Relaxed structures: Fr2ZnCdAs2

In Fr2ZnCdAs2, a fraction x of the As atoms was replaced by Sb. Every composition used one cell of 12 atoms with 4 of these sites, and the atoms and the lattice relaxed.

Fr2ZnCdAs2 (Amm2), relaxed in PBEsol:
{"group": "Amm2", "cell": {"a": 11.759, "b": 4.423, "c": 7.617}, "sites": [["As", "2a", 0, 0, 0.6675], ["As", "2b", 0.5, 0, 0.6668], ["Cd", "2a", 0, 0, 0.3326], ["Fr", "4c", 0.2538, 0, 0.0001], ["Zn", "2b", 0.5, 0, 0.3329]]}

Fr2ZnCdAs2 (Amm2), relaxed in r2SCAN:
{"group": "Amm2", "cell": {"a": 12.04, "b": 4.449, "c": 7.681}, "sites": [["As", "2a", 0, 0, 0.6671], ["As", "2b", 0.5, 0, 0.6667], ["Cd", "2a", 0, 0, 0.3328], ["Fr", "4c", 0.2527, 0, 0.0001], ["Zn", "2b", 0.5, 0, 0.3332]]}

Fr2ZnCdAs2 (Amm2), relaxed in HSE06:
{"group": "Amm2", "cell": {"a": 12.041, "b": 4.457, "c": 7.723}, "sites": [["As", "2a", 0, 0, 0.6667], ["As", "2b", 0.5, 0, 0.6667], ["Cd", "2a", 0, 0, 0.3332], ["Fr", "4c", 0.251, 0, 0.0001], ["Zn", "2b", 0.5, 0, 0.3333]]}

Fr2ZnCdAs2 (Amm2), relaxed in LC-ωPBE:
{"group": "Amm2", "cell": {"a": 11.907, "b": 4.358, "c": 7.56}, "sites": [["As", "2a", 0, 0, 0.6667], ["As", "2b", 0.5, 0, 0.6666], ["Cd", "2a", 0, 0, 0.3333], ["Fr", "4c", 0.2509, 0, 0], ["Zn", "2b", 0.5, 0, 0.3334]]}

Fr4Zn2Cd2SbAs3 (Imm2), relaxed in r2SCAN:
{"group": "Imm2", "cell": {"a": 4.527, "b": 24.232, "c": 7.87}, "sites": [["As", "2b", 0, 0.5, 0.3301], ["As", "4d", 0, 0.2495, 0.3337], ["Cd", "2a", 0, 0, 0.68], ["Cd", "2b", 0, 0.5, 0.6504], ["Fr", "4d", 0, 0.1287, 0.997], ["Fr", "4d", 0, 0.3716, 0.0037], ["Sb", "2a", 0, 0, 0.3357], ["Zn", "4d", 0, 0.2502, 0.6676]]}

Fr4Zn2Cd2SbAs3 (Imm2), relaxed in HSE06:
{"group": "Imm2", "cell": {"a": 4.547, "b": 24.265, "c": 7.884}, "sites": [["As", "2b", 0, 0.5, 0.6701], ["As", "4d", 0, 0.2497, 0.6661], ["Cd", "2a", 0, 0, 0.3196], ["Cd", "2b", 0, 0.5, 0.3486], ["Fr", "4d", 0, 0.128, 0.0023], ["Fr", "4d", 0, 0.3725, 0.9971], ["Sb", "2a", 0, 0, 0.665], ["Zn", "4d", 0, 0.2501, 0.3328]]}

Fr4Zn2Cd2SbAs3 (Imm2), relaxed in LC-ωPBE:
{"group": "Imm2", "cell": {"a": 4.449, "b": 23.977, "c": 7.7}, "sites": [["As", "2b", 0, 0.5, 0.33], ["As", "4d", 0, 0.2498, 0.3336], ["Cd", "2a", 0, 0, 0.6807], ["Cd", "2b", 0, 0.5, 0.6525], ["Fr", "4d", 0, 0.127, 0.9977], ["Fr", "4d", 0, 0.3735, 0.0027], ["Sb", "2a", 0, 0, 0.3351], ["Zn", "4d", 0, 0.2501, 0.6669]]}

Fr2ZnCdSbAs (Cm), relaxed in r2SCAN:
{"group": "Cm", "cell": {"a": 25.719, "b": 4.589, "c": 7.956, "beta": 107.99}, "sites": [["As", "2a", 0.129, 0, 0.7984], ["As", "2a", 0.3744, 0.5, 0.54], ["Cd", "2a", 0.1245, 0, 0.4733], ["Cd", "2a", 0.1258, 0.5, 0.9453], ["Fr", "2a", 0.2507, 0, 0.2527], ["Fr", "2a", 0.2517, 0.5, 0.749], ["Fr", "2a", 0.4984, 0.5, 0.9875], ["Fr", "2a", 0.4985, 0, 0.5069], ["Sb", "2a", 0.1216, 0.5, 0.2862], ["Sb", "2a", 0.3756, 0, 0.0437], ["Zn", "2a", 0.3746, 0, 0.6928], ["Zn", "2a", 0.3751, 0.5, 0.2241]]}

Fr2ZnCdSbAs (Cm), relaxed in HSE06:
{"group": "Cm", "cell": {"a": 25.741, "b": 4.608, "c": 7.968, "beta": 108.02}, "sites": [["As", "2a", 0.1267, 0, 0.7964], ["As", "2a", 0.3747, 0.5, 0.5409], ["Cd", "2a", 0.1247, 0, 0.4719], ["Cd", "2a", 0.1255, 0.5, 0.9447], ["Fr", "2a", 0.2497, 0, 0.2505], ["Fr", "2a", 0.2507, 0.5, 0.7494], ["Fr", "2a", 0.4995, 0, 0.5051], ["Fr", "2a", 0.4997, 0.5, 0.9925], ["Sb", "2a", 0.1234, 0.5, 0.2889], ["Sb", "2a", 0.3754, 0, 0.0429], ["Zn", "2a", 0.3749, 0, 0.6937], ["Zn", "2a", 0.375, 0.5, 0.2232]]}

Fr2ZnCdSbAs (Cm), relaxed in LC-ωPBE:
{"group": "Cm", "cell": {"a": 25.45, "b": 4.503, "c": 7.805, "beta": 107.85}, "sites": [["As", "2a", 0.1269, 0, 0.7964], ["As", "2a", 0.3746, 0.5, 0.5407], ["Cd", "2a", 0.1247, 0, 0.472], ["Cd", "2a", 0.1256, 0.5, 0.9451], ["Fr", "2a", 0.2499, 0, 0.2511], ["Fr", "2a", 0.2508, 0.5, 0.749], ["Fr", "2a", 0.4994, 0, 0.5066], ["Fr", "2a", 0.4996, 0.5, 0.9905], ["Sb", "2a", 0.1232, 0.5, 0.2884], ["Sb", "2a", 0.3755, 0, 0.0428], ["Zn", "2a", 0.3748, 0, 0.6939], ["Zn", "2a", 0.375, 0.5, 0.2235]]}

Fr4Zn2Cd2Sb3As (Imm2), relaxed in r2SCAN:
{"group": "Imm2", "cell": {"a": 4.699, "b": 24.556, "c": 8.096}, "sites": [["As", "2b", 0, 0.5, 0.3349], ["Cd", "4d", 0, 0.2507, 0.6681], ["Fr", "4d", 0, 0.1222, 0.9934], ["Fr", "4d", 0, 0.3789, 0.0068], ["Sb", "2a", 0, 0, 0.3302], ["Sb", "4d", 0, 0.2463, 0.3333], ["Zn", "2a", 0, 0, 0.6816], ["Zn", "2b", 0, 0.5, 0.6503]]}

Fr4Zn2Cd2Sb3As (Imm2), relaxed in HSE06:
{"group": "Imm2", "cell": {"a": 4.7, "b": 24.592, "c": 8.13}, "sites": [["As", "2b", 0, 0.5, 0.3349], ["Cd", "4d", 0, 0.2505, 0.6672], ["Fr", "4d", 0, 0.1235, 0.9958], ["Fr", "4d", 0, 0.3774, 0.0045], ["Sb", "2a", 0, 0, 0.3313], ["Sb", "4d", 0, 0.2469, 0.3332], ["Zn", "2a", 0, 0, 0.6811], ["Zn", "2b", 0, 0.5, 0.6511]]}

Fr4Zn2Cd2Sb3As (Imm2), relaxed in LC-ωPBE:
{"group": "Imm2", "cell": {"a": 4.587, "b": 24.343, "c": 7.954}, "sites": [["As", "2b", 0, 0.5, 0.6654], ["Cd", "4d", 0, 0.2506, 0.3331], ["Fr", "4d", 0, 0.124, 0.0057], ["Fr", "4d", 0, 0.3767, 0.9938], ["Sb", "2a", 0, 0, 0.6681], ["Sb", "4d", 0, 0.2464, 0.6666], ["Zn", "2a", 0, 0, 0.3198], ["Zn", "2b", 0, 0.5, 0.3484]]}

Fr2ZnCdSb2 (Amm2), relaxed in PBEsol:
{"group": "Amm2", "cell": {"a": 12.048, "b": 4.716, "c": 8.122}, "sites": [["Cd", "2b", 0.5, 0, 0.6675], ["Fr", "4c", 0.2467, 0, 0.9997], ["Sb", "2a", 0, 0, 0.3332], ["Sb", "2b", 0.5, 0, 0.3327], ["Zn", "2a", 0, 0, 0.6671]]}

Fr2ZnCdSb2 (Amm2), relaxed in r2SCAN:
{"group": "Amm2", "cell": {"a": 12.373, "b": 4.745, "c": 8.205}, "sites": [["Cd", "2a", 0, 0, 0.3331], ["Fr", "4c", 0.2516, 0, 0.0002], ["Sb", "2a", 0, 0, 0.6667], ["Sb", "2b", 0.5, 0, 0.6668], ["Zn", "2b", 0.5, 0, 0.333]]}

Fr2ZnCdSb2 (Amm2), relaxed in HSE06:
{"group": "Amm2", "cell": {"a": 12.384, "b": 4.752, "c": 8.234}, "sites": [["Cd", "2a", 0, 0, 0.3333], ["Fr", "4c", 0.2505, 0, 0.0001], ["Sb", "2a", 0, 0, 0.6667], ["Sb", "2b", 0.5, 0, 0.6667], ["Zn", "2b", 0.5, 0, 0.3332]]}

Fr2ZnCdSb2 (Amm2), relaxed in LC-ωPBE:
{"group": "Amm2", "cell": {"a": 12.273, "b": 4.647, "c": 8.065}, "sites": [["Cd", "2a", 0, 0, 0.3333], ["Fr", "4c", 0.2512, 0, 0.0002], ["Sb", "2a", 0, 0, 0.6664], ["Sb", "2b", 0.5, 0, 0.6667], ["Zn", "2b", 0.5, 0, 0.3332]]}
